Relaxed structures from a DFT study of HexSH adsorbed on bare Co(0001)

They can include metastable forms and reference structures, such as a clean host or a free molecule. Learned potentials proposed many of the starting structures, and made any amorphous part.

A slab (C6Co112H14S, net moment 199.9 μB), relaxed in r2SCAN+rVV10 with the first 56 atoms held:
133
Lattice="13.0347 0 0 -6.5174 11.2884 0 0 0 30" pbc="T T F"
Co 3.724 0.537 5
Co 10.242 0.537 5
Co -0.466 1.344 5
Co 6.052 1.344 5
Co 1.862 2.15 5
Co 8.38 2.15 5
Co 4.19 2.957 5
Co 10.707 2.957 5
Co 0 3.763 5
Co 6.517 3.763 5
Co 2.328 4.569 5
Co 8.845 4.569 5
Co -1.862 5.375 5
Co 4.655 5.375 5
Co 0.466 6.182 5
Co 6.983 6.182 5
Co -3.724 6.988 5
Co 2.793 6.988 5
Co -1.397 7.794 5
Co 5.121 7.794 5
Co 0.931 8.601 5
Co 7.448 8.601 5
Co -3.259 9.407 5
Co 3.259 9.407 5
Co -0.931 10.213 5
Co 5.586 10.213 5
Co -5.121 11.02 5
Co 1.397 11.02 5
Co 5.121 0.269 7.001
Co 11.638 0.269 7.001
Co 0.931 1.075 7.001
Co 7.448 1.075 7.001
Co 3.259 1.881 7.001
Co 9.776 1.881 7.001
Co -0.931 2.688 7.001
Co 5.586 2.688 7.001
Co 1.397 3.494 7.001
Co 7.914 3.494 7.001
Co 3.724 4.3 7.001
Co 10.242 4.3 7.001
Co -0.466 5.107 7.001
Co 6.052 5.107 7.001
Co 1.862 5.913 7.001
Co 8.38 5.913 7.001
Co -2.328 6.719 7.001
Co 4.19 6.719 7.001
Co 0 7.526 7.001
Co 6.517 7.526 7.001
Co -4.19 8.332 7.001
Co 2.328 8.332 7.001
Co -1.862 9.138 7.001
Co 4.655 9.138 7.001
Co 0.466 9.945 7.001
Co 6.983 9.945 7.001
Co -3.724 10.751 7.001
Co 2.793 10.751 7.001
Co 3.734 0.543 9.052
Co 10.25 0.545 9.064
Co -0.461 1.353 9.061
Co 6.061 1.35 9.061
Co 1.867 2.159 9.059
Co 8.389 2.156 9.061
Co 4.2 2.965 9.065
Co 10.715 2.964 9.064
Co 0.006 3.77 9.065
Co 6.524 3.766 9.064
Co 2.335 4.575 9.063
Co 8.854 4.575 9.056
Co -1.856 5.386 9.056
Co 4.66 5.383 9.061
Co 0.472 6.188 9.056
Co 6.987 6.185 9.06
Co -3.727 7.004 9.077
Co 2.801 6.995 9.062
Co -1.388 7.816 9.078
Co 5.128 7.804 9.057
Co 0.945 8.607 9.061
Co 7.467 8.604 9.075
Co -3.246 9.397 9.12
Co 3.269 9.415 9.066
Co -0.93 10.211 9.074
Co 5.594 10.22 9.061
Co -5.116 11.024 9.053
Co 1.405 11.027 9.055
Co 5.13 0.28 10.977
Co 11.641 0.277 10.99
Co 0.926 1.087 10.981
Co 7.459 1.072 10.981
Co 3.258 1.894 10.977
Co 9.781 1.885 10.989
Co -0.929 2.694 10.993
Co 5.595 2.693 10.994
Co 1.398 3.499 10.99
Co 7.921 3.494 10.983
Co 3.727 4.308 10.989
Co 10.245 4.301 10.987
Co -0.458 5.11 10.987
Co 6.055 5.114 10.98
Co 1.868 5.916 10.985
Co 8.375 5.901 10.981
Co -2.315 6.702 10.961
Co 4.192 6.724 10.983
Co 0.02 7.525 10.981
Co 6.517 7.53 10.982
Co 2.337 8.337 10.989
Co 4.665 9.141 10.99
Co 0.479 9.95 10.98
Co 6.979 9.952 10.981
Co -3.74 10.804 10.967
Co 2.804 10.755 10.988
Co -4.215 8.315 11.113
Co -1.822 9.155 11.112
S -3.032 8.752 12.922
H 5.676 2.475 13.344
H 3.721 4.061 13.671
H -4.018 10.762 13.664
H -1.196 11.178 13.69
H -2.678 7.755 13.774
H 3.457 1.526 13.888
H 5.261 4.811 14.095
C -3.607 9.918 14.226
C 5.225 2.649 14.339
C 4.564 4.016 14.372
C 4.258 1.515 14.643
C 4.931 0.147 14.685
H -4.435 9.404 14.717
H 6.066 2.618 15.041
C -2.502 10.322 15.191
H 5.805 0.203 15.341
H 4.17 4.24 15.367
H -1.915 9.436 15.455
H 3.77 1.709 15.607
H -2.982 10.65 16.12

A slab (C6Co112H14S, net moment 199.8 μB), relaxed in r2SCAN+rVV10 with the first 56 atoms held:
133
Lattice="13.0347 0 0 -6.5174 11.2884 0 0 0 30" pbc="T T F"
Co 3.724 0.537 5
Co 10.242 0.537 5
Co -0.466 1.344 5
Co 6.052 1.344 5
Co 1.862 2.15 5
Co 8.38 2.15 5
Co 4.19 2.957 5
Co 10.707 2.957 5
Co 0 3.763 5
Co 6.517 3.763 5
Co 2.328 4.569 5
Co 8.845 4.569 5
Co -1.862 5.375 5
Co 4.655 5.375 5
Co 0.466 6.182 5
Co 6.983 6.182 5
Co -3.724 6.988 5
Co 2.793 6.988 5
Co -1.397 7.794 5
Co 5.121 7.794 5
Co 0.931 8.601 5
Co 7.448 8.601 5
Co -3.259 9.407 5
Co 3.259 9.407 5
Co -0.931 10.213 5
Co 5.586 10.213 5
Co -5.121 11.02 5
Co 1.397 11.02 5
Co 5.121 0.269 7.001
Co 11.638 0.269 7.001
Co 0.931 1.075 7.001
Co 7.448 1.075 7.001
Co 3.259 1.881 7.001
Co 9.776 1.881 7.001
Co -0.931 2.688 7.001
Co 5.586 2.688 7.001
Co 1.397 3.494 7.001
Co 7.914 3.494 7.001
Co 3.724 4.3 7.001
Co 10.242 4.3 7.001
Co -0.466 5.107 7.001
Co 6.052 5.107 7.001
Co 1.862 5.913 7.001
Co 8.38 5.913 7.001
Co -2.328 6.719 7.001
Co 4.19 6.719 7.001
Co 0 7.526 7.001
Co 6.517 7.526 7.001
Co -4.19 8.332 7.001
Co 2.328 8.332 7.001
Co -1.862 9.138 7.001
Co 4.655 9.138 7.001
Co 0.466 9.945 7.001
Co 6.983 9.945 7.001
Co -3.724 10.751 7.001
Co 2.793 10.751 7.001
Co 3.733 0.546 9.056
Co 10.248 0.545 9.064
Co -0.461 1.352 9.065
Co 6.06 1.351 9.065
Co 1.869 2.158 9.064
Co 8.386 2.155 9.062
Co 4.197 2.964 9.062
Co 10.714 2.964 9.061
Co 0.005 3.768 9.056
Co 6.523 3.768 9.061
Co 2.335 4.574 9.061
Co 8.854 4.576 9.055
Co -1.86 5.393 9.075
Co 4.661 5.383 9.06
Co 0.476 6.187 9.059
Co 6.99 6.191 9.054
Co -3.707 7.008 9.122
Co 2.801 6.996 9.062
Co -1.394 7.787 9.076
Co 5.128 7.804 9.061
Co 0.939 8.609 9.056
Co 7.467 8.606 9.073
Co -3.264 9.41 9.074
Co 3.268 9.415 9.065
Co -0.925 10.218 9.056
Co 5.591 10.22 9.057
Co -5.116 11.032 9.06
Co 1.404 11.027 9.063
Co 5.126 0.278 10.986
Co 11.64 0.279 10.987
Co 0.932 1.083 10.99
Co 7.453 1.076 10.991
Co 3.264 1.891 10.987
Co 9.777 1.881 10.989
Co -0.928 2.697 10.989
Co 5.59 2.691 10.99
Co 1.403 3.496 10.987
Co 7.914 3.487 10.983
Co 3.727 4.302 10.988
Co 10.245 4.294 10.982
Co -0.46 5.106 10.98
Co 6.048 5.105 10.982
Co 1.866 5.913 10.981
Co 8.351 5.876 10.973
Co 4.189 6.717 10.983
Co 0.02 7.529 10.978
Co 6.514 7.526 10.977
Co 2.334 8.338 10.983
Co 4.667 9.147 10.991
Co -1.841 9.162 10.959
Co 0.474 9.949 10.986
Co 6.984 9.954 10.977
Co -3.722 10.776 10.978
Co 2.797 10.755 10.988
Co -2.297 6.704 11.116
Co -4.208 8.367 11.105
S -3.228 7.57 12.917
H 4.91 9.069 13.546
H 3.537 6.92 13.62
H 8.21 6.048 13.746
H -2.495 8.367 13.739
H 6.089 6.945 13.838
H 2.616 8.337 14.121
H 7.496 8.992 14.068
C 8.987 6.619 14.263
C 3.465 7.702 14.386
C 4.758 8.495 14.476
H -3.297 5.92 14.636
C 5.973 7.607 14.71
C 7.252 8.396 14.957
H 3.239 7.206 15.334
H 4.686 9.242 15.274
C 8.443 7.526 15.354
H 5.78 6.949 15.568
H -3.774 8.152 15.729
H 7.073 9.115 15.763
H 8.155 6.88 16.192

A slab (C6Co112H14S, net moment 199.8 μB), relaxed in r2SCAN+rVV10 with the first 56 atoms held:
133
Lattice="13.0347 0 0 -6.5174 11.2884 0 0 0 30" pbc="T T F"
Co 3.724 0.537 5
Co 10.242 0.537 5
Co -0.466 1.344 5
Co 6.052 1.344 5
Co 1.862 2.15 5
Co 8.38 2.15 5
Co 4.19 2.957 5
Co 10.707 2.957 5
Co 0 3.763 5
Co 6.517 3.763 5
Co 2.328 4.569 5
Co 8.845 4.569 5
Co -1.862 5.375 5
Co 4.655 5.375 5
Co 0.466 6.182 5
Co 6.983 6.182 5
Co -3.724 6.988 5
Co 2.793 6.988 5
Co -1.397 7.794 5
Co 5.121 7.794 5
Co 0.931 8.601 5
Co 7.448 8.601 5
Co -3.259 9.407 5
Co 3.259 9.407 5
Co -0.931 10.213 5
Co 5.586 10.213 5
Co -5.121 11.02 5
Co 1.397 11.02 5
Co 5.121 0.269 7.001
Co 11.638 0.269 7.001
Co 0.931 1.075 7.001
Co 7.448 1.075 7.001
Co 3.259 1.881 7.001
Co 9.776 1.881 7.001
Co -0.931 2.688 7.001
Co 5.586 2.688 7.001
Co 1.397 3.494 7.001
Co 7.914 3.494 7.001
Co 3.724 4.3 7.001
Co 10.242 4.3 7.001
Co -0.466 5.107 7.001
Co 6.052 5.107 7.001
Co 1.862 5.913 7.001
Co 8.38 5.913 7.001
Co -2.328 6.719 7.001
Co 4.19 6.719 7.001
Co 0 7.526 7.001
Co 6.517 7.526 7.001
Co -4.19 8.332 7.001
Co 2.328 8.332 7.001
Co -1.862 9.138 7.001
Co 4.655 9.138 7.001
Co 0.466 9.945 7.001
Co 6.983 9.945 7.001
Co -3.724 10.751 7.001
Co 2.793 10.751 7.001
Co 3.729 0.543 9.053
Co 10.247 0.544 9.057
Co -0.461 1.355 9.061
Co 6.06 1.351 9.063
Co 1.87 2.157 9.057
Co 8.386 2.157 9.065
Co 4.198 2.962 9.065
Co 10.712 2.962 9.065
Co 0.008 3.769 9.062
Co 6.524 3.767 9.062
Co 2.335 4.575 9.061
Co 8.851 4.575 9.061
Co -1.857 5.378 9.052
Co 4.661 5.379 9.061
Co 0.473 6.19 9.066
Co 6.991 6.188 9.055
Co -3.723 7.005 9.068
Co 2.8 6.994 9.058
Co -1.381 7.8 9.066
Co 5.127 7.803 9.055
Co 0.939 8.605 9.066
Co 7.464 8.621 9.118
Co -3.254 9.4 9.074
Co 3.267 9.416 9.059
Co -0.924 10.22 9.057
Co 5.605 10.218 9.077
Co -5.128 11.021 9.076
Co 1.405 11.027 9.061
Co 5.131 0.276 10.981
Co 11.637 0.276 10.981
Co 0.931 1.097 10.98
Co 7.454 1.08 10.99
Co 3.263 1.89 10.985
Co 9.778 1.888 10.989
Co -0.93 2.692 10.99
Co 5.591 2.689 10.992
Co 1.402 3.501 10.988
Co 7.915 3.493 10.99
Co 3.729 4.301 10.99
Co 10.244 4.306 10.988
Co -0.46 5.1 10.98
Co 6.051 5.1 10.983
Co 1.871 5.911 10.983
Co 8.381 5.904 10.98
Co -2.326 6.711 10.965
Co 4.185 6.718 10.982
Co 0.009 7.524 11.004
Co 6.484 7.489 10.971
Co 2.334 8.335 10.981
Co -1.845 9.145 10.982
Co 4.65 9.141 10.983
Co 0.48 9.957 10.978
Co -3.707 10.778 10.957
Co 2.803 10.757 10.988
Co -4.166 8.314 11.094
Co 6.963 9.975 11.117
S -5.119 9.117 12.92
H -0.14 7.336 13.181
H -2.254 8.535 13.31
H -3.759 10.868 13.731
H 7.231 8.286 13.752
H 1.872 6.272 14.171
C 0.137 7.568 14.231
H 0.732 8.486 14.181
H -1.442 9.814 14.199
C -2.014 8.887 14.328
C -4.271 10.057 14.261
H 0.401 5.481 14.739
C 0.967 6.416 14.767
H -5.072 10.487 14.865
C -1.154 7.824 14.995
H -1.725 6.889 15.063
C -3.313 9.19 15.062
H -3.814 8.255 15.343
H 1.27 6.597 15.802
H -0.919 8.12 16.026
H -3.097 9.71 16.002

A slab (C6Co112H14S, net moment 200.6 μB), relaxed in r2SCAN+rVV10 with the first 56 atoms held:
133
Lattice="13.0347 0 0 -6.5174 11.2884 0 0 0 30" pbc="T T F"
Co 3.724 0.537 5
Co 10.242 0.537 5
Co -0.466 1.344 5
Co 6.052 1.344 5
Co 1.862 2.15 5
Co 8.38 2.15 5
Co 4.19 2.957 5
Co 10.707 2.957 5
Co 0 3.763 5
Co 6.517 3.763 5
Co 2.328 4.569 5
Co 8.845 4.569 5
Co -1.862 5.375 5
Co 4.655 5.375 5
Co 0.466 6.182 5
Co 6.983 6.182 5
Co -3.724 6.988 5
Co 2.793 6.988 5
Co -1.397 7.794 5
Co 5.121 7.794 5
Co 0.931 8.601 5
Co 7.448 8.601 5
Co -3.259 9.407 5
Co 3.259 9.407 5
Co -0.931 10.213 5
Co 5.586 10.213 5
Co -5.121 11.02 5
Co 1.397 11.02 5
Co 5.121 0.269 7.001
Co 11.638 0.269 7.001
Co 0.931 1.075 7.001
Co 7.448 1.075 7.001
Co 3.259 1.881 7.001
Co 9.776 1.881 7.001
Co -0.931 2.688 7.001
Co 5.586 2.688 7.001
Co 1.397 3.494 7.001
Co 7.914 3.494 7.001
Co 3.724 4.3 7.001
Co 10.242 4.3 7.001
Co -0.466 5.107 7.001
Co 6.052 5.107 7.001
Co 1.862 5.913 7.001
Co 8.38 5.913 7.001
Co -2.328 6.719 7.001
Co 4.19 6.719 7.001
Co 0 7.526 7.001
Co 6.517 7.526 7.001
Co -4.19 8.332 7.001
Co 2.328 8.332 7.001
Co -1.862 9.138 7.001
Co 4.655 9.138 7.001
Co 0.466 9.945 7.001
Co 6.983 9.945 7.001
Co -3.724 10.751 7.001
Co 2.793 10.751 7.001
Co -1.856 5.39 9.048
Co 3.732 0.545 9.052
Co 10.252 0.542 9.061
Co -0.457 1.349 9.059
Co 6.065 1.352 9.054
Co 1.871 2.157 9.062
Co 8.392 2.157 9.065
Co 4.201 2.965 9.06
Co 10.718 2.958 9.052
Co 0.009 3.766 9.056
Co 6.528 3.768 9.061
Co 2.336 4.574 9.059
Co 8.851 4.578 9.055
Co 4.66 5.382 9.056
Co 0.474 6.19 9.056
Co 6.986 6.192 9.061
Co -3.72 7.009 9.116
Co 2.804 6.995 9.06
Co -1.394 7.806 9.109
Co 5.131 7.802 9.061
Co 0.941 8.607 9.059
Co 7.472 8.605 9.075
Co -3.253 9.403 9.12
Co 3.272 9.414 9.061
Co -0.93 10.211 9.064
Co 5.599 10.218 9.061
Co -5.116 11.024 9.062
Co 1.407 11.027 9.054
Co 5.134 0.289 10.976
Co 11.649 0.272 10.98
Co 0.932 1.082 10.98
Co 7.453 1.074 10.981
Co 3.267 1.899 10.983
Co 9.785 1.875 10.986
Co -0.923 2.69 10.983
Co 5.591 2.696 10.983
Co 1.409 3.497 10.987
Co 7.916 3.488 10.992
Co 3.73 4.306 10.986
Co 10.256 4.287 10.961
Co -0.452 5.096 10.972
Co 6.046 5.114 10.972
Co 1.872 5.912 10.98
Co 8.364 5.883 10.986
Co 4.194 6.722 10.982
Co 0.042 7.523 10.997
Co 6.508 7.527 11.009
Co 2.338 8.335 10.983
Co 4.652 9.146 10.987
Co 0.484 9.958 10.978
Co 6.984 9.959 11.017
Co -3.719 10.799 10.98
Co 2.805 10.755 10.984
Co -2.311 6.654 11.056
Co -1.821 9.197 11.092
Co -4.21 8.349 11.189
H 7.351 8.621 12.084
S -2.644 7.985 12.723
H 8.092 3.576 13.368
H 8.107 6.13 13.397
H 10.27 2.389 13.758
H 10.124 4.909 14.024
H 8.901 1.381 14.229
C 8.53 3.517 14.382
C 9.438 2.302 14.467
C 8.335 6.035 14.471
C -2.763 7.744 14.547
C 9.243 4.83 14.677
H 8.179 8.168 14.734
H -2.021 6.979 14.779
H 7.366 5.849 14.946
C -4.164 7.362 14.998
H -2.446 8.693 14.979
H 7.674 3.403 15.057
H 9.868 2.197 15.466
H 9.621 4.814 15.708
H -4.13 7.327 16.094

A slab (C6Co112H14S, net moment 186 μB), relaxed in rev-vdW-DF2 with the first 56 atoms held:
133
Lattice="13.0856 0 0 -6.5428 11.3324 0 0 0 30.117" pbc="T T F"
Co 3.738 0.539 5.019
Co 10.282 0.539 5.019
Co -0.468 1.349 5.019
Co 6.076 1.349 5.019
Co 1.869 2.158 5.019
Co 8.413 2.158 5.019
Co 4.206 2.969 5.019
Co 10.749 2.969 5.019
Co 0 3.778 5.019
Co 6.542 3.778 5.019
Co 2.337 4.587 5.019
Co 8.879 4.587 5.019
Co -1.869 5.396 5.019
Co 4.673 5.396 5.019
Co 0.468 6.206 5.019
Co 7.01 6.206 5.019
Co -3.739 7.015 5.019
Co 2.804 7.015 5.019
Co -1.402 7.824 5.019
Co 5.141 7.824 5.019
Co 0.935 8.634 5.019
Co 7.477 8.634 5.019
Co -3.272 9.444 5.019
Co 3.272 9.444 5.019
Co -0.935 10.253 5.019
Co 5.608 10.253 5.019
Co -5.141 11.063 5.019
Co 1.402 11.063 5.019
Co 5.141 0.27 7.028
Co 11.683 0.27 7.028
Co 0.935 1.079 7.028
Co 7.477 1.079 7.028
Co 3.272 1.888 7.028
Co 9.814 1.888 7.028
Co -0.935 2.698 7.028
Co 5.608 2.698 7.028
Co 1.402 3.508 7.028
Co 7.945 3.508 7.028
Co 3.738 4.317 7.028
Co 10.282 4.317 7.028
Co -0.468 5.127 7.028
Co 6.076 5.127 7.028
Co 1.869 5.936 7.028
Co 8.413 5.936 7.028
Co -2.337 6.745 7.028
Co 4.206 6.745 7.028
Co 0 7.555 7.028
Co 6.542 7.555 7.028
Co -4.206 8.364 7.028
Co 2.337 8.364 7.028
Co -1.869 9.174 7.028
Co 4.673 9.174 7.028
Co 0.468 9.984 7.028
Co 7.01 9.984 7.028
Co -3.739 10.793 7.028
Co 2.804 10.793 7.028
Co 3.745 0.542 9.072
Co 10.289 0.541 9.075
Co -0.462 1.35 9.076
Co 6.083 1.351 9.076
Co 1.876 2.16 9.075
Co 8.42 2.158 9.074
Co 4.214 2.969 9.075
Co 10.757 2.97 9.074
Co 0.005 3.778 9.073
Co 6.55 3.778 9.074
Co 2.344 4.587 9.074
Co 8.89 4.585 9.067
Co -1.866 5.407 9.081
Co 4.679 5.397 9.073
Co 0.476 6.204 9.072
Co 7.014 6.209 9.066
Co -3.724 7.027 9.107
Co 2.811 7.017 9.073
Co -1.399 7.814 9.08
Co 5.148 7.828 9.074
Co 0.941 8.635 9.071
Co 7.494 8.635 9.08
Co -3.275 9.441 9.078
Co 3.278 9.446 9.076
Co -0.927 10.256 9.067
Co 5.614 10.253 9.073
Co -5.137 11.066 9.073
Co 1.41 11.064 9.076
Co 5.148 0.28 11.019
Co 11.688 0.276 11.02
Co 0.94 1.084 11.019
Co 7.484 1.079 11.022
Co 3.28 1.895 11.021
Co 9.819 1.887 11.021
Co -0.927 2.701 11.02
Co 5.614 2.702 11.022
Co 1.411 3.508 11.02
Co 7.948 3.501 11.016
Co 3.743 4.319 11.02
Co 10.284 4.303 11.013
Co -0.453 5.123 11.016
Co 6.074 5.124 11.015
Co 1.875 5.936 11.014
Co 8.391 5.904 10.992
Co 4.207 6.744 11.015
Co 6.536 7.549 11.008
Co 0.021 7.558 11.009
Co 2.344 8.369 11.015
Co -1.838 9.205 10.981
Co 4.683 9.18 11.02
Co 0.48 9.988 11.018
Co 7.011 9.995 11.013
Co -3.733 10.813 11.01
Co 2.811 10.796 11.02
Co -2.309 6.721 11.106
Co -4.229 8.39 11.102
S -3.229 7.598 12.895
H 4.961 9.137 13.628
H 3.551 7.014 13.729
H -2.483 8.411 13.714
H 8.265 6.073 13.78
H 6.147 7 13.898
H 7.578 9.049 14.1
C 9.058 6.652 14.279
H 2.665 8.438 14.311
C 3.524 7.783 14.522
H -3.259 5.953 14.641
C 4.832 8.565 14.571
C 6.051 7.668 14.778
C 7.345 8.451 15
C 8.543 7.574 15.377
H 4.787 9.322 15.375
H 3.334 7.264 15.475
H 5.872 7.006 15.647
H -3.708 8.204 15.731
H 7.184 9.178 15.814
H 8.268 6.932 16.233

A slab (C6Co112H14S, net moment 188.4 μB), relaxed in vdW-DF2 with the first 56 atoms held:
133
Lattice="13.4975 0 0 -6.7487 11.6892 0 0 0 31.065" pbc="T T F"
Co 3.856 0.556 5.177
Co 10.606 0.556 5.177
Co -0.483 1.392 5.177
Co 6.267 1.392 5.177
Co 1.928 2.226 5.177
Co 8.678 2.226 5.177
Co 4.339 3.062 5.177
Co 11.087 3.062 5.177
Co 0 3.897 5.177
Co 6.748 3.897 5.177
Co 2.411 4.731 5.177
Co 9.159 4.731 5.177
Co -1.928 5.566 5.177
Co 4.82 5.566 5.177
Co 0.482 6.402 5.177
Co 7.231 6.402 5.177
Co -3.856 7.236 5.177
Co 2.892 7.236 5.177
Co -1.447 8.071 5.177
Co 5.303 8.071 5.177
Co 0.964 8.906 5.177
Co 7.712 8.906 5.177
Co -3.375 9.741 5.177
Co 3.375 9.741 5.177
Co -0.964 10.576 5.177
Co 5.784 10.576 5.177
Co -5.303 11.411 5.177
Co 1.447 11.411 5.177
Co 5.303 0.279 7.249
Co 12.051 0.279 7.249
Co 0.964 1.113 7.249
Co 7.712 1.113 7.249
Co 3.375 1.948 7.249
Co 10.123 1.948 7.249
Co -0.964 2.783 7.249
Co 5.784 2.783 7.249
Co 1.447 3.618 7.249
Co 8.195 3.618 7.249
Co 3.856 4.453 7.249
Co 10.606 4.453 7.249
Co -0.483 5.288 7.249
Co 6.267 5.288 7.249
Co 1.928 6.123 7.249
Co 8.677 6.123 7.249
Co -2.411 6.957 7.249
Co 4.339 6.957 7.249
Co 0 7.793 7.249
Co 6.748 7.793 7.249
Co -4.339 8.628 7.249
Co 2.411 8.628 7.249
Co -1.928 9.462 7.249
Co 4.82 9.462 7.249
Co 0.483 10.298 7.249
Co 7.231 10.298 7.249
Co -3.856 11.133 7.249
Co 2.892 11.133 7.249
Co 9.173 4.727 9.35
Co 7.236 6.406 9.348
Co -0.951 10.582 9.348
Co 3.867 0.559 9.358
Co 10.617 0.559 9.364
Co -0.473 1.393 9.365
Co 6.279 1.395 9.365
Co 1.937 2.229 9.364
Co 8.688 2.225 9.362
Co 4.348 3.063 9.364
Co 11.1 3.063 9.361
Co 0.007 3.898 9.36
Co 6.758 3.897 9.361
Co 2.419 4.732 9.362
Co -1.923 5.583 9.379
Co 4.827 5.568 9.36
Co 0.493 6.401 9.361
Co -3.836 7.249 9.415
Co 2.901 7.239 9.362
Co -1.444 8.056 9.376
Co 5.311 8.075 9.359
Co 0.973 8.909 9.357
Co 7.738 8.906 9.378
Co -3.379 9.735 9.375
Co 3.383 9.744 9.364
Co 5.794 10.576 9.359
Co -5.296 11.416 9.362
Co 1.459 11.414 9.364
Co 8.642 6.074 11.321
Co 6.742 7.785 11.349
Co -1.883 9.509 11.313
Co 5.314 0.293 11.361
Co 12.059 0.283 11.364
Co 0.972 1.118 11.364
Co 7.723 1.113 11.366
Co 10.132 1.945 11.364
Co 3.385 1.956 11.364
Co -0.955 2.788 11.364
Co 5.793 2.788 11.366
Co 1.456 3.619 11.364
Co 8.199 3.606 11.358
Co 10.608 4.437 11.355
Co 3.86 4.455 11.364
Co -0.467 5.285 11.36
Co 6.261 5.284 11.357
Co 1.936 6.124 11.359
Co 4.34 6.958 11.358
Co 0.026 7.799 11.351
Co 2.421 8.634 11.36
Co 4.833 9.468 11.36
Co 0.501 10.305 11.36
Co 7.232 10.309 11.359
Co 2.905 11.135 11.365
Co -3.848 11.156 11.351
Co -2.38 6.935 11.483
Co -4.359 8.654 11.473
S -3.326 7.816 13.438
H -2.542 8.609 14.222
H 3.864 7.059 14.313
H 8.648 6.212 14.369
H 5.227 9.21 14.35
H 6.469 7.073 14.558
H 7.84 9.17 14.795
C 9.422 6.805 14.857
H 2.941 8.415 14.963
C 3.807 7.772 15.141
H -3.279 6.139 15.189
C 5.103 8.596 15.252
C 6.357 7.717 15.44
C 7.642 8.539 15.67
C 8.889 7.684 15.998
H 3.625 7.203 16.058
H 5.022 9.296 16.092
H 6.202 7.046 16.296
H -3.798 8.331 16.354
H 7.477 9.223 16.509
H 8.652 7.01 16.831

A slab (C6Co112H14S, net moment 185.6 μB), relaxed in rev-vdW-DF2 with the first 56 atoms held:
133
Lattice="13.0856 0 0 -6.5428 11.3324 0 0 0 30.117" pbc="T T F"
Co 3.738 0.539 5.019
Co 10.282 0.539 5.019
Co -0.468 1.349 5.019
Co 6.076 1.349 5.019
Co 1.869 2.158 5.019
Co 8.413 2.158 5.019
Co 4.206 2.969 5.019
Co 10.749 2.969 5.019
Co 0 3.778 5.019
Co 6.542 3.778 5.019
Co 2.337 4.587 5.019
Co 8.879 4.587 5.019
Co -1.869 5.396 5.019
Co 4.673 5.396 5.019
Co 0.468 6.206 5.019
Co 7.01 6.206 5.019
Co -3.739 7.015 5.019
Co 2.804 7.015 5.019
Co -1.402 7.824 5.019
Co 5.141 7.824 5.019
Co 0.935 8.634 5.019
Co 7.477 8.634 5.019
Co -3.272 9.444 5.019
Co 3.272 9.444 5.019
Co -0.935 10.253 5.019
Co 5.608 10.253 5.019
Co -5.141 11.063 5.019
Co 1.402 11.063 5.019
Co 5.141 0.27 7.028
Co 11.683 0.27 7.028
Co 0.935 1.079 7.028
Co 7.477 1.079 7.028
Co 3.272 1.888 7.028
Co 9.814 1.888 7.028
Co -0.935 2.698 7.028
Co 5.608 2.698 7.028
Co 1.402 3.508 7.028
Co 7.945 3.508 7.028
Co 3.738 4.317 7.028
Co 10.282 4.317 7.028
Co -0.468 5.127 7.028
Co 6.076 5.127 7.028
Co 1.869 5.936 7.028
Co 8.413 5.936 7.028
Co -2.337 6.745 7.028
Co 4.206 6.745 7.028
Co 0 7.555 7.028
Co 6.542 7.555 7.028
Co -4.206 8.364 7.028
Co 2.337 8.364 7.028
Co -1.869 9.174 7.028
Co 4.673 9.174 7.028
Co 0.468 9.984 7.028
Co 7.01 9.984 7.028
Co -3.739 10.793 7.028
Co 2.804 10.793 7.028
Co 3.745 0.54 9.071
Co 10.287 0.538 9.073
Co -0.463 1.348 9.071
Co 6.083 1.352 9.07
Co 1.875 2.159 9.073
Co 8.419 2.16 9.077
Co 4.212 2.969 9.073
Co 10.755 2.965 9.067
Co 0.007 3.775 9.071
Co 6.55 3.778 9.074
Co 2.341 4.586 9.074
Co 8.885 4.588 9.071
Co -1.863 5.396 9.054
Co 4.676 5.397 9.071
Co 0.473 6.205 9.072
Co 7.012 6.209 9.068
Co -3.731 7.025 9.098
Co 2.808 7.016 9.074
Co -1.4 7.827 9.093
Co 5.143 7.826 9.069
Co 0.939 8.636 9.073
Co 7.492 8.635 9.075
Co -3.264 9.436 9.1
Co 3.277 9.444 9.074
Co -0.932 10.252 9.065
Co 5.612 10.253 9.071
Co -5.139 11.063 9.07
Co 1.408 11.065 9.071
Co 5.152 0.294 11.01
Co 11.688 0.273 11.012
Co 0.935 1.084 11.009
Co 7.482 1.078 11.016
Co 3.277 1.901 11.017
Co 9.82 1.881 11.015
Co -0.928 2.695 11.015
Co 5.612 2.705 11.019
Co 1.413 3.507 11.021
Co 7.947 3.5 11.024
Co 3.743 4.321 11.02
Co 10.292 4.295 10.997
Co -0.45 5.112 11.008
Co 6.068 5.128 11.005
Co 1.877 5.933 11.018
Co 8.397 5.912 11.013
Co -2.315 6.67 11.046
Co 4.206 6.745 11.013
Co 0.03 7.55 11.019
Co 6.519 7.55 11.021
Co 2.343 8.365 11.017
Co 4.665 9.179 11.016
Co 0.489 9.993 11.009
Co 6.996 10.005 11.03
Co -3.74 10.831 11.011
Co 2.811 10.796 11.019
Co -4.237 8.381 11.139
Co -1.825 9.232 11.067
H 7.433 8.644 12.037
S -2.712 8.036 12.664
H 8.124 6.09 13.333
H 8.267 3.552 13.423
H 10.466 2.496 14.037
H 10.172 5.028 14.182
C 8.289 6.076 14.433
H 9.107 1.435 14.461
C 8.621 3.562 14.48
C -2.955 7.9 14.501
H 8.003 8.218 14.542
C 9.583 2.4 14.691
C 9.239 4.929 14.769
H -2.178 7.195 14.829
H 7.292 5.87 14.86
C 8.726 7.466 14.898
H -2.715 8.902 14.884
H 7.712 3.429 15.093
H 9.941 2.362 15.732
H 9.534 4.979 15.835
H 8.697 7.503 16.003
